Relaxed surfaces of Nb2V4InSn (Amm2)

Miller indices refer to the conventional cell with roughly a = 4.6 Å, b = 6.2 Å, c = 9.4 Å. A slab's termination, or an adsorbate's site, needn't be the most stable one. Unless it was free, the lattice is the bulk crystal's, which may come from another functional.

A (011) slab (4 In, 8 Nb, 4 Sn and 16 V atoms), relaxed in r2SCAN with the first 16 atoms held:
32
Lattice="4.6151 0 0 0 11.2875 0 0 0 23.6614" pbc="T T F"
V 2.308 1.772 9.934
Nb 2.308 4.737 9.929
V 2.308 7.416 9.934
Nb 2.308 10.381 9.929
V 0 0.117 11.021
V 0 5.761 11.021
In 0 2.966 11.092
In 0 8.609 11.092
Sn 2.308 0.716 12.569
V 2.308 3.554 12.647
Sn 2.308 6.36 12.569
V 2.308 9.198 12.647
V 0 1.899 13.734
Nb 0 4.578 13.74
V 0 7.543 13.734
Nb 0 10.222 13.74
Sn 2.308 2.931 7.285
Sn 2.308 8.574 7.285
V 2.308 0.106 7.583
V 2.308 5.75 7.583
Nb 0 1.221 8.527
V 0 4.189 8.516
Nb 0 6.865 8.527
V 0 9.833 8.516
V 2.308 5.129 15.126
V 2.308 10.772 15.126
Nb 2.308 2.479 15.152
Nb 2.308 8.123 15.152
V 0 3.572 16.064
V 0 9.216 16.064
In 0 0.752 16.385
In 0 6.396 16.385

A (001) slab (4 In, 8 Nb, 4 Sn and 16 V atoms), relaxed in r2SCAN with the first 16 atoms held:
32
Lattice="4.6151 0 0 0 6.1967 0 0 0 31.6229" pbc="T T F"
In 0 3.098 12.107
Nb 0 0 12.213
V 2.308 1.476 12.469
V 2.308 4.721 12.469
V 0 1.475 14.449
V 0 4.721 14.449
Nb 2.308 0 14.705
Sn 2.308 3.098 14.798
In 0 0 16.824
Nb 0 3.098 16.93
V 2.308 1.623 17.186
V 2.308 4.574 17.186
V 0 1.623 19.167
V 0 4.574 19.167
Nb 2.308 3.098 19.422
Sn 2.308 0 19.516
In 0 0 7.126
Nb 0 3.098 7.531
V 2.308 1.644 7.824
V 2.308 4.552 7.823
V 0 1.617 9.719
V 0 4.579 9.718
Nb 2.308 3.098 9.982
Sn 2.308 0 10.084
In 0 3.098 21.546
Nb 0 0 21.664
V 2.308 1.483 21.902
V 2.308 4.713 21.902
V 0 1.475 23.84
V 0 4.721 23.84
Nb 2.308 6.196 24.096
Sn 2.308 3.097 24.464

A (100) slab (6 In, 12 Nb, 6 Sn and 24 V atoms), relaxed in r2SCAN with the first 16 atoms held:
48
Lattice="6.1967 0 0 0 9.4344 0 0 0 26.3177" pbc="T T F"
V 1.476 0.237 12.005
V 4.721 0.237 12.005
Nb 0 2.473 12.005
Sn 3.098 2.566 12.005
V 1.623 4.954 12.005
V 4.574 4.954 12.005
Nb 3.098 7.19 12.005
Sn 0 7.283 12.005
V 1.475 2.217 14.313
V 4.721 2.217 14.313
In 0 4.592 14.313
Nb 3.098 4.698 14.313
V 1.623 6.934 14.313
V 4.574 6.934 14.313
In 3.098 9.309 14.313
Nb 0 9.415 14.313
Sn 3.098 2.489 7.088
Sn 0 7.206 7.088
Nb 0 2.482 7.41
Nb 3.098 7.199 7.41
V 1.454 0.174 7.526
V 4.743 0.174 7.526
V 1.645 4.892 7.526
V 4.552 4.892 7.526
V 1.485 2.246 9.658
V 4.711 2.246 9.658
In 0 4.618 9.729
Nb 3.098 4.683 9.682
V 1.613 6.963 9.658
V 4.584 6.963 9.658
In 3.098 9.335 9.729
Nb 0 9.4 9.682
Nb 0 2.486 16.628
Sn 3.098 2.536 16.578
Nb 3.098 7.204 16.628
Sn 0 7.253 16.578
V 1.484 0.201 16.678
V 4.713 0.201 16.678
V 1.614 4.918 16.678
V 4.582 4.918 16.678
V 1.463 2.289 18.766
V 4.734 2.289 18.766
V 1.635 7.006 18.766
V 4.561 7.006 18.766
Nb 3.098 4.689 18.886
Nb 0 9.406 18.886
In 0 4.682 19.252
In 3.098 9.399 19.252

A (013) slab (8 In, 16 Nb, 8 Sn and 32 V atoms), relaxed in r2SCAN with the first 24 atoms held:
64
Lattice="4.6151 0 0 0 20.8472 0 0 0 26.2946" pbc="T T F"
Sn 2.308 1.602 11.537
V 2.308 6.735 11.53
Sn 2.308 12.025 11.537
V 2.308 17.158 11.53
In 0 8.345 11.942
In 0 18.769 11.942
V 0 3.207 11.96
V 0 13.63 11.96
Nb 2.308 4.407 12.856
Nb 2.308 14.83 12.856
V 2.308 9.629 12.999
V 2.308 20.052 12.999
V 0 5.838 13.296
V 0 16.262 13.296
Nb 0 0.637 13.438
Nb 0 11.06 13.438
V 2.308 1.837 14.334
Sn 2.308 7.127 14.341
V 2.308 12.26 14.334
Sn 2.308 17.551 14.341
In 0 3.448 14.746
In 0 13.871 14.746
V 0 8.733 14.765
V 0 19.156 14.765
V 2.308 9 7.586
V 2.308 19.424 7.586
Nb 0 0.096 8.039
Nb 0 10.519 8.039
Sn 2.308 6.389 8.662
Sn 2.308 16.813 8.662
V 2.308 1.187 8.827
V 2.308 11.611 8.827
In 0 2.929 8.908
In 0 13.353 8.908
V 0 8.072 9.137
V 0 18.495 9.137
Nb 2.308 9.278 10.085
Nb 2.308 19.701 10.085
V 2.308 4.078 10.219
V 2.308 14.502 10.219
V 0 0.314 10.527
Nb 0 5.497 10.543
V 0 10.737 10.527
Nb 0 15.921 10.543
V 2.308 4.717 15.771
Nb 2.308 9.991 15.75
V 2.308 15.14 15.771
Nb 2.308 20.415 15.75
V 0 0.977 16.077
V 0 11.401 16.077
Nb 0 6.147 16.219
Nb 0 16.57 16.219
V 2.308 7.336 17.144
V 2.308 17.76 17.144
Sn 2.308 2.108 17.342
Sn 2.308 12.532 17.342
V 0 3.786 17.475
V 0 14.21 17.475
In 0 9.045 17.638
In 0 19.468 17.638
Nb 2.308 4.905 18.257
Nb 2.308 15.329 18.257
V 0 6.413 18.729
V 0 16.837 18.729
